Relaxed crystal structures

Ca2NF (I41/amd), relaxed in r2SCAN:
{"group": "I4_1/amd", "origin": 1, "cell": {"a": 4.879, "c": 10.274}, "sites": [["Ca", "8e", 0, 0, 0.2294], ["N", "4a", 0, 0, 0], ["F", "4b", 0, 0, 0.5]]}

Ca3NF3 (Pm-3m), relaxed in r2SCAN:
{"group": "Pm-3m", "cell": {"a": 4.781}, "sites": [["Ca", "3c", 0, 0.5, 0.5], ["N", "1b", 0.5, 0.5, 0.5], ["F", "3d", 0.5, 0, 0]]}

Li2Ca2MgSiN4 (C2/m), relaxed in r2SCAN:
{"group": "C2/m", "cell": {"a": 11.883, "b": 6.693, "c": 5.778, "beta": 89.98}, "sites": [["Ca", "2a", 0, 0, 0], ["Ca", "2b", 0, 0.5, 0], ["Ca", "4e", 0.25, 0.25, 0], ["Si", "4i", 0.3363, 0, 0.6266], ["Mg", "4i", 0.8375, 0, 0.6148], ["Li", "8j", 0.0778, 0.2621, 0.6316], ["N", "4i", 0.3318, 0, 0.3191], ["N", "4i", 0.1899, 0, 0.7352], ["N", "8j", 0.4079, 0.2249, 0.7343]]}

LiCa2Mg2AlN4 (C2/m), relaxed in r2SCAN:
{"group": "C2/m", "cell": {"a": 11.84, "b": 6.956, "c": 5.937, "beta": 89.42}, "sites": [["Ca", "2a", 0, 0, 0], ["Ca", "2b", 0, 0.5, 0], ["Ca", "4e", 0.25, 0.25, 0], ["Al", "4i", 0.3302, 0, 0.6307], ["Li", "4i", 0.8307, 0, 0.6513], ["Mg", "8j", 0.0872, 0.243, 0.6291], ["N", "4i", 0.3344, 0, 0.2993], ["N", "4i", 0.175, 0, 0.7456], ["N", "8j", 0.4124, 0.2326, 0.7315]]}

Li2SrCa3Mg4Al2N8 (C2/m), relaxed in r2SCAN:
{"group": "C2/m", "cell": {"a": 11.955, "b": 7.017, "c": 5.979, "beta": 89.74}, "sites": [["Sr", "2a", 0, 0, 0], ["Ca", "2b", 0, 0.5, 0], ["Ca", "4e", 0.25, 0.25, 0], ["Al", "4i", 0.331, 0, 0.6296], ["Li", "4i", 0.8286, 0, 0.6452], ["Mg", "8j", 0.0881, 0.2452, 0.6268], ["N", "4i", 0.3344, 0, 0.2962], ["N", "4i", 0.1776, 0, 0.7381], ["N", "8j", 0.4121, 0.2292, 0.7284]]}

Li4Ca3Ge2N6 (C2/m), relaxed in r2SCAN:
{"group": "C2/m", "cell": {"a": 5.995, "b": 10.191, "c": 5.743, "beta": 89.27}, "sites": [["Ca", "2a", 0, 0, 0], ["Ca", "4g", 0, 0.3222, 0], ["Ge", "4i", 0.3177, 0, 0.6297], ["Li", "8j", 0.3415, 0.3236, 0.6214], ["N", "4i", 0.363, 0, 0.2953], ["N", "8j", 0.181, 0.1532, 0.7404]]}

Li2Ca2MgSiN4 (C2/m), relaxed in r2SCAN:
{"group": "C2/m", "cell": {"a": 11.927, "b": 6.681, "c": 8.325, "beta": 136.18}, "sites": [["Ca", "4i", 0.2522, 0, 1.0043], ["Ca", "4g", 0, 0.2522, 0], ["Si", "4i", 0.398, 0, 0.6231], ["Mg", "4i", 0.8968, 0, 0.6193], ["Li", "8j", 0.1445, 0.258, 0.6317], ["N", "4i", 0.2381, 0, 0.3102], ["N", "4i", 0.3059, 0, 0.7259], ["N", "8j", 0.5254, 0.2233, 0.7339]]}

LiCa2Mg2AlN4 (C2/m), relaxed in r2SCAN:
{"group": "C2/m", "cell": {"a": 11.869, "b": 6.949, "c": 8.344, "beta": 134.89}, "sites": [["Ca", "4i", 0.2512, 0, 0.0075], ["Ca", "4g", 0, 0.2443, 0], ["Al", "4i", 0.3961, 0, 0.6316], ["Li", "4i", 0.9036, 0, 0.6459], ["Mg", "8j", 0.1518, 0.2409, 0.6293], ["N", "4i", 0.2319, 0, 0.2937], ["N", "4i", 0.2959, 0, 0.7394], ["N", "8j", 0.5285, 0.2318, 0.7315]]}

LiCa2Mg2AlN4 (P21/c), relaxed in r2SCAN:
{"group": "P2_1/c", "cell": {"a": 11.818, "b": 6.982, "c": 5.95, "beta": 90.31}, "sites": [["Ca", "4e", 0.2673, 0.1282, 0.2443], ["Ca", "4e", 0.2524, 0.6222, 0.2515], ["Al", "4e", 0.5567, 0.1399, 0.5749], ["Li", "4e", 0.5634, 0.599, 0.5915], ["N", "4e", 0.3958, 0.1022, 0.5649], ["N", "4e", 0.3915, 0.6487, 0.6086], ["Mg", "4e", 0.0734, 0.1275, 0.5781], ["Mg", "4e", 0.0728, 0.6221, 0.5876], ["N", "4e", 0.8807, 0.1266, 0.5785], ["N", "4e", 0.8766, 0.6243, 0.584]]}

LiCa2Mg2AlN4 (P-1), relaxed in r2SCAN:
{"group": "P-1", "cell": {"a": 5.938, "b": 6.938, "c": 6.009, "alpha": 89.3, "beta": 89.74, "gamma": 90.85}, "sites": [["Ca", "2i", 0.0278, 0.1345, 0.2626], ["Ca", "2i", -0.0074, 0.3878, 0.7493], ["Al", "2i", 0.6273, 0.1363, 0.5722], ["Mg", "2i", 0.6274, 0.3699, 0.0941], ["Li", "2i", 0.634, 0.6076, 0.5785], ["Mg", "2i", 0.6465, 0.8809, 0.0877], ["N", "2i", 0.2971, 0.1033, 0.5726], ["N", "2i", 0.2613, 0.3733, 0.0702], ["N", "2i", 0.2545, 0.6456, 0.5779], ["N", "2i", 0.2802, 0.8729, 0.1147]]}

Li4Ca3Si2N6 (C2/c), relaxed in r2SCAN:
{"group": "C2/c", "cell": {"a": 5.862, "b": 9.965, "c": 11.388, "beta": 87.31}, "sites": [["Ca", "4b", 0, 0.5, 0], ["Ca", "8f", 0.0069, 0.162, -0.0076], ["Si", "8f", 0.3199, 0.1659, 0.3132], ["Li", "8f", 0.3382, 0.4898, 0.3089], ["Li", "8f", 0.3467, 0.8401, 0.3098], ["N", "8f", 0.3733, 0.1651, 0.1556], ["N", "8f", 0.1849, 0.3112, 0.3663], ["N", "8f", 0.1883, 0.0192, 0.368]]}
